Relaxed surfaces of LiNa3Mo6Se8 (P-1)

Miller indices refer to the conventional cell with roughly a = 7.2 Å, b = 7.1 Å, c = 7.2 Å, alpha = 97.7°, beta = 96.5°, gamma = 89.9°. A slab's termination, or an adsorbate's site, needn't be the most stable one. Unless it was free, the lattice is the bulk crystal's, which may come from another functional.

A (001) slab (2 Li, 12 Mo, 6 Na and 16 Se atoms), relaxed in r2SCAN with the first 14 atoms held:
36
Lattice="7.2293 0 0 -0.0422 7.1889 0 0 0 28.8212" pbc="T T F"
Se 5.846 1.485 11.746
Se 2.267 0.345 12.159
Na 7.047 6.234 12.61
Mo 3.581 2.532 12.653
Se 4.84 4.724 13.094
Se 1.364 3.671 13.517
Li 6.381 2.629 14.411
Na 2.745 6.224 14.411
Se 4.169 1.587 15.304
Se 0.692 0.534 15.727
Mo 1.951 2.726 16.169
Na 5.672 6.213 16.211
Se 3.265 4.913 16.662
Se 6.916 3.773 17.075
Se 4.857 2.535 8.275
Li 7.161 3.227 8.298
Se 1.552 1.437 8.732
Na 6.439 0.045 9.109
Mo 2.763 3.645 9.239
Se 4.03 5.859 9.486
Se 0.521 4.787 10.094
Mo 3.626 1.41 10.269
Mo 4.935 3.685 10.667
Mo 1.38 2.525 11.147
Mo 2.738 4.8 11.539
Mo 2.809 0.464 17.285
Mo 4.153 2.731 17.668
Mo 0.588 1.579 18.163
Mo 1.916 3.841 18.554
Se 5.011 0.529 18.747
Se 1.437 6.583 19.346
Na 6.238 5.226 19.501
Mo 2.786 1.627 19.588
Se 4.037 3.769 20.088
Se 0.617 2.696 20.533
Na 2.048 4.962 21.592

A (001) slab (4 Li, 24 Mo, 12 Na and 32 Se atoms), relaxed in r2SCAN:
72
Lattice="10.2252 0 0 0.0567 10.1652 0 0 0 28.8212" pbc="T T F"
Na 8.034 7.68 7.205
Se 8.649 5.031 8.212
Se 3.518 9.959 8.325
Li 7.461 2.918 8.365
Se 5.056 2.961 8.691
Se 10.267 8.144 8.795
Na 0.689 0.592 9.085
Mo 5.727 0.546 9.224
Mo 0.704 5.738 9.241
Na 5.59 5.569 9.325
Se 1.357 3.255 9.452
Se 6.436 8.215 9.485
Se 8.147 1.308 10.063
Se 3.029 6.519 10.114
Mo 3.572 1.536 10.249
Mo 8.717 6.665 10.283
Mo 9.405 4.13 10.634
Mo 4.264 9.157 10.658
Mo 5.949 2.315 11.131
Mo 0.855 7.454 11.192
Mo 1.514 4.888 11.53
Mo 6.633 9.916 11.533
Se 7.199 5.004 11.724
Se 2.096 10.116 11.739
Se 3.788 3.261 12.139
Se 8.896 8.346 12.204
Mo 4.383 0.777 12.648
Na 9.67 0.789 12.589
Na 4.589 5.855 12.663
Mo 9.523 5.863 12.658
Se 10.188 3.414 13.025
Se 5.081 8.493 13.074
Se 6.761 1.51 13.517
Se 1.671 6.603 13.546
Na 2.492 3.766 14.385
Li 7.583 3.802 14.418
Li 2.518 8.9 14.403
Na 7.609 8.935 14.437
Se 3.284 1.026 15.304
Se 8.43 6.098 15.275
Se 5.02 4.209 15.747
Se 10.138 9.288 15.796
Na 0.375 1.747 16.232
Mo 5.662 1.76 16.173
Mo 0.578 6.839 16.163
Na 5.512 6.847 16.158
Se 1.205 4.356 16.617
Se 6.313 9.441 16.682
Se 8.005 2.586 17.082
Se 2.903 7.698 17.097
Mo 3.468 2.785 17.288
Mo 8.587 7.813 17.291
Mo 9.246 5.247 17.629
Mo 4.096 0.222 17.69
Mo 5.837 3.545 18.164
Mo 0.696 8.572 18.188
Mo 1.384 6.036 18.538
Mo 6.472 1.001 18.572
Se 7.072 6.183 18.707
Se 1.898 1.228 18.759
Se 3.665 4.486 19.336
Se 8.744 9.446 19.369
Na 4.511 7.133 19.496
Mo 4.317 1.991 19.597
Mo 9.397 6.964 19.58
Na 9.356 1.945 19.736
Se 10.06 4.557 20.026
Se 5.045 9.741 20.13
Se 6.583 2.743 20.496
Li 2.641 9.784 20.456
Se 1.453 7.67 20.609
Na 2.067 5.022 21.616

A (001) slab (2 Li, 12 Mo, 6 Na and 16 Se atoms), relaxed in r2SCAN with the first 13 atoms held:
36
Lattice="7.2293 0 0 -0.0422 7.1889 0 0 0 27.9276" pbc="T T F"
Na 7.047 6.234 11.717
Mo 3.581 2.532 11.759
Se 4.84 4.724 12.2
Se 1.364 3.671 12.623
Li 6.381 2.629 13.517
Na 2.745 6.224 13.517
Se 4.169 1.587 14.411
Se 0.692 0.534 14.834
Mo 1.951 2.726 15.275
Na 5.672 6.213 15.317
Se 3.265 4.913 15.769
Se 6.916 3.773 16.181
Mo 2.804 0.469 16.38
Se 4.885 2.596 7.443
Se 1.526 1.468 7.893
Na 6.37 7.187 7.937
Mo 2.721 3.629 8.324
Se 3.98 5.85 8.594
Se 0.504 4.731 9.184
Mo 3.621 1.422 9.364
Mo 4.934 3.697 9.761
Mo 1.366 2.511 10.256
Mo 2.715 4.8 10.644
Se 5.835 1.492 10.838
Se 2.269 0.342 11.285
Mo 4.153 2.732 16.767
Mo 0.599 1.584 17.262
Mo 1.915 3.844 17.655
Se 5.024 0.483 17.817
Se 1.423 6.577 18.429
Na 6.26 5.212 18.587
Mo 2.786 1.606 18.71
Se 4.027 3.812 19.228
Li 5.609 1.981 19.651
Se 0.681 2.748 19.722
Na 2.127 5.167 20.734

A (010) slab (4 Li, 24 Mo, 12 Na and 32 Se atoms), relaxed in r2SCAN:
72
Lattice="7.2293 0 0 1.6548 14.1337 0 0 0 29.0631" pbc="T T F"
Na 1.897 10.924 7.443
Na 3.665 0.126 7.708
Na 7.32 5.348 7.902
Se 3.123 2.687 8.249
Se 4.089 9.424 8.367
Se 3.165 12.924 8.993
Se 2.419 6.079 9.082
Mo 4.466 4.557 9.306
Mo 5.331 11.455 9.311
Se 6.645 3.053 9.397
Se 7.523 10 9.511
Se 5.847 6.581 10.136
Se 6.671 13.579 10.084
Mo 2.243 3.803 10.4
Mo 3.109 10.728 10.425
Mo 4.39 2.295 10.565
Li 7.234 0.681 10.719
Mo 5.268 9.26 10.676
Li 0.903 7.585 10.849
Mo 4.431 12.882 11.291
Mo 3.613 5.883 11.362
Mo 5.807 4.35 11.525
Mo 6.649 11.384 11.549
Se 2.185 1.54 11.8
Se 3.039 8.575 11.934
Se 2.183 12.108 12.445
Se 1.347 5.087 12.482
Mo 3.549 3.628 12.709
Mo 4.393 10.68 12.747
Se 5.649 2.07 12.802
Se 6.508 9.161 12.92
Se 5.726 12.718 13.54
Se 4.929 5.621 13.582
Na 0.616 2.76 14.267
Na 1.478 9.82 14.361
Na 3.543 0.998 14.484
Na 4.43 8.033 14.579
Na 8.149 13.345 14.702
Na 7.356 6.271 14.796
Se 3.043 3.41 15.481
Se 3.901 10.447 15.523
Se 3.119 14.004 16.143
Se 2.323 6.961 16.261
Mo 5.234 12.485 16.316
Mo 4.424 5.403 16.354
Se 6.626 3.944 16.581
Se 7.444 11.057 16.618
Se 4.934 0.456 17.129
Se 5.787 7.491 17.263
Mo 2.165 4.681 17.538
Mo 2.978 11.78 17.514
Mo 4.36 3.148 17.701
Mo 5.196 10.283 17.772
Li 7.069 1.446 18.214
Li 7.967 8.35 18.344
Mo 4.359 13.904 18.387
Mo 3.583 6.736 18.498
Mo 6.518 12.437 18.638
Mo 5.729 5.228 18.663
Se 2.125 2.45 18.927
Se 2.956 9.586 18.979
Se 2.104 13.165 19.552
Se 1.327 5.978 19.666
Mo 3.507 4.474 19.757
Mo 4.296 11.71 19.752
Se 5.553 2.952 19.981
Se 6.462 10.24 20.07
Se 5.538 13.741 20.696
Se 4.85 6.344 20.814
Na 0.652 3.683 21.161
Na 4.307 8.905 21.355
Na 7.73 12.241 21.62

A (01-1) slab (2 Li, 12 Mo, 6 Na and 16 Se atoms), relaxed in r2SCAN with the first 13 atoms held:
36
Lattice="7.2293 0 0 0.8696 9.367 0 0 0 25.9875" pbc="T T F"
Mo 3.598 3.092 11.138
Na 0.687 1.338 11.511
Se 5.866 7.003 11.621
Mo 3.648 5.601 11.898
Se 1.383 4.228 12.078
Se 3.095 0.812 12.783
Li 0.848 6.979 12.994
Se 4.962 3.779 13.205
Se 6.673 0.363 13.909
Mo 5.278 8.357 14.089
Se 3.061 6.954 14.366
Na 7.369 3.252 14.476
Mo 4.459 1.498 14.85
Se 3.235 5.608 7.369
Na 1.17 7.472 7.932
Li 7.325 2.926 8.464
Se 6.68 5.256 8.504
Mo 4.456 3.829 8.773
Se 2.371 2.318 8.938
Mo 4.499 6.242 9.536
Mo 2.295 4.893 9.712
Se 5.711 1.964 10.037
Na 4.606 9.308 10.229
Se 2.356 7.395 10.491
Mo 5.859 4.486 10.905
Mo 2.185 0.123 15.075
Se 6.547 6.554 15.506
Se 2.348 2.603 15.906
Na 4.345 4.589 15.931
Mo 6.628 9.072 16.283
Mo 4.399 7.733 16.454
Se 5.745 2.199 17.009
Mo 3.581 0.797 17.193
Se 2.226 8.809 17.442
Na 7.819 6.552 18.089
Se 5.653 8.374 18.604

A (100) slab (4 Li, 24 Mo, 12 Na and 32 Se atoms), relaxed in r2SCAN:
72
Lattice="7.1891 0 0 -1.9211 14.0999 0 0 0 29.177" pbc="T T F"
Na 0.211 2.096 7.824
Li 1.704 13.587 7.825
Na -0.888 8.357 7.992
Se 1.482 4.572 8.318
Se 0.46 11.489 8.318
Se 4.758 5.901 9.05
Se 3.784 12.905 8.992
Mo 3.645 3.609 9.297
Mo 2.662 10.597 9.325
Se 2.545 1.205 9.389
Se 1.602 8.233 9.468
Se 5.868 2.609 10.127
Se 4.902 9.644 10.146
Mo 2.561 5.688 10.403
Mo 1.575 12.687 10.427
Mo 1.429 3.319 10.624
Mo 0.462 10.321 10.674
Na 0.016 0.426 10.897
Na -0.995 7.507 11.088
Mo 4.826 4.654 11.35
Mo 3.849 11.692 11.355
Mo 3.705 2.286 11.567
Mo 2.745 9.319 11.606
Se 0.378 5.34 11.785
Se -0.6 12.371 11.797
Se 3.719 6.763 12.512
Se 2.753 13.817 12.479
Mo 2.568 4.398 12.747
Mo 1.605 11.447 12.771
Se 1.519 1.991 12.879
Se 0.584 9.042 12.947
Se 4.773 3.422 13.721
Se 3.823 10.495 13.731
Na 6.258 5.997 14.144
Na 5.324 13.126 14.106
Li 3.639 0.91 14.554
Li 2.674 7.849 14.623
Na 0.056 2.761 15.033
Na -0.932 9.733 15.071
Se 0.569 12.363 15.446
Se 1.54 5.336 15.456
Se 3.809 13.817 16.23
Se 4.794 6.768 16.298
Mo 3.746 4.36 16.43
Mo 2.787 11.412 16.406
Se 2.594 1.996 16.665
Se 1.639 9.042 16.698
Se 5.936 3.418 17.392
Se 4.992 10.487 17.38
Mo 2.608 6.473 17.61
Mo 1.647 13.539 17.571
Mo 1.487 4.104 17.827
Mo 0.543 11.167 17.822
Na 0.12 1.251 18.089
Na -0.892 8.333 18.28
Mo 3.93 12.537 18.503
Mo 4.884 5.439 18.553
Mo 2.817 10.172 18.75
Mo 3.752 3.07 18.774
Se 0.445 6.149 19.05
Se -0.51 13.214 19.031
Se 4.712 0.525 19.709
Se 3.768 7.553 19.788
Mo 2.668 5.149 19.88
Mo 1.73 12.261 19.852
Se 1.555 2.857 20.127
Se 0.609 9.953 20.185
Se 4.831 4.187 20.859
Se 3.933 11.369 20.859
Na 0.012 0.402 21.185
Na 6.103 6.663 21.353
Li 2.689 9.272 21.352
